Relaxed structures: AlP/GaAs0.5P0.5 on Al0.9375Ga0.0625P(110)

Each layer is strained to the substrate's lattice, and an alloy is one quasirandom cell.

A superlattice of the two layers (Al32As16Ga32P48), relaxed in r2SCAN:
128
Lattice="7.7244 0 0 0 10.924 0 0 0 31.2514" pbc="T T T"
P 1.94 4.105 0.985
P 5.785 4.104 0.964
Al 7.724 5.439 0.998
Al 3.864 5.474 0.95
P 1.937 9.539 0.966
P 5.787 9.54 0.976
Al 3.864 10.894 1.011
Al 7.723 10.884 1.011
P 0.001 1.36 2.911
P 3.862 1.359 2.916
Al 1.934 2.723 2.903
Al 5.791 2.721 2.888
P 0.001 6.817 2.915
P 3.861 6.816 2.897
Al 1.933 8.178 2.896
Al 5.792 8.172 2.901
P 1.931 4.087 4.834
P 5.794 4.086 4.823
Al 3.862 5.45 4.828
Al 0 5.451 4.84
P 1.931 9.55 4.825
P 5.794 9.549 4.828
Al 0 10.916 4.837
Al 3.863 10.914 4.84
P -0.001 1.357 6.765
P 3.863 1.356 6.768
Al 1.932 2.72 6.763
Al 5.793 2.722 6.756
P 0 6.82 6.767
P 3.863 6.818 6.758
Al 1.931 8.184 6.756
Al 5.793 8.185 6.761
P 1.932 4.09 8.688
P 5.793 4.089 8.685
Al 0 5.454 8.697
Al 3.863 5.455 8.691
P 1.932 9.548 8.686
P 5.793 9.547 8.695
Al 0 10.912 8.692
Al 3.863 10.914 8.698
P 0 1.358 10.617
P 3.862 1.357 10.628
Al 1.931 2.724 10.616
Al 5.793 2.722 10.613
P 0 6.816 10.631
P 3.862 6.815 10.628
Al 1.931 8.181 10.614
Al 5.793 8.18 10.627
P 1.93 4.087 12.545
P 5.794 4.087 12.54
P 1.93 9.551 12.536
Al 7.723 10.911 12.542
Al 3.865 5.447 12.561
Al 7.721 5.452 12.566
P 5.794 9.55 12.554
Al 3.864 10.909 12.556
Al 1.932 8.166 14.447
P 3.868 1.347 14.486
P 7.718 1.348 14.467
Al 1.932 2.695 14.452
Al 5.792 2.705 14.451
P 3.871 6.834 14.48
P 7.716 6.833 14.489
Al 5.792 8.199 14.493
As 1.939 4.102 16.435
P 5.784 9.542 16.445
Ga 7.678 10.92 16.403
Ga 3.908 0.031 16.453
As 5.785 4.099 16.454
Ga 7.723 5.536 16.467
Ga 3.864 5.554 16.461
As 1.939 9.54 16.452
P 3.88 1.341 18.412
As 7.709 1.343 18.417
Ga 1.98 2.702 18.411
P 3.877 6.856 18.431
P 7.709 6.857 18.413
Ga 5.791 8.223 18.416
Ga 5.747 2.753 18.474
Ga 1.932 8.173 18.467
Ga 7.675 5.485 20.326
Ga 3.866 10.895 20.328
As 1.945 4.122 20.37
P 5.776 4.126 20.379
Ga 3.909 5.534 20.389
P 1.947 9.537 20.379
P 5.779 9.536 20.378
Ga 7.723 10.846 20.379
As 3.877 1.341 22.343
As 7.708 1.343 22.345
Ga 5.79 2.799 22.316
As 7.712 6.847 22.345
Ga 1.98 8.212 22.318
Ga 1.932 2.752 22.363
P 3.878 6.853 22.353
Ga 5.747 8.256 22.363
Ga 3.866 5.576 24.342
Ga 7.673 10.897 24.342
Ga 3.911 0.018 24.386
As 1.947 4.119 24.361
As 5.779 4.116 24.362
Ga 7.723 5.529 24.39
As 1.944 9.537 24.359
P 5.777 9.537 24.352
P 3.88 1.34 26.328
As 7.71 1.342 26.336
Ga 1.983 2.699 26.327
P 3.876 6.857 26.325
P 7.709 6.859 26.324
Ga 5.79 8.217 26.316
Ga 5.744 2.75 26.379
Ga 1.933 8.171 26.375
Ga 7.678 5.485 28.228
Ga 3.865 10.9 28.241
As 1.946 4.122 28.285
P 5.776 4.126 28.289
Ga 3.906 5.537 28.28
P 1.947 9.537 28.295
P 5.779 9.536 28.279
Ga 7.724 10.853 28.301
Ga 5.791 2.809 30.242
As 7.718 6.83 30.25
Ga 1.977 8.222 30.247
As 3.872 1.346 30.254
As 7.714 1.348 30.271
Ga 1.932 2.772 30.296
P 3.871 6.835 30.255
Ga 5.75 8.238 30.254
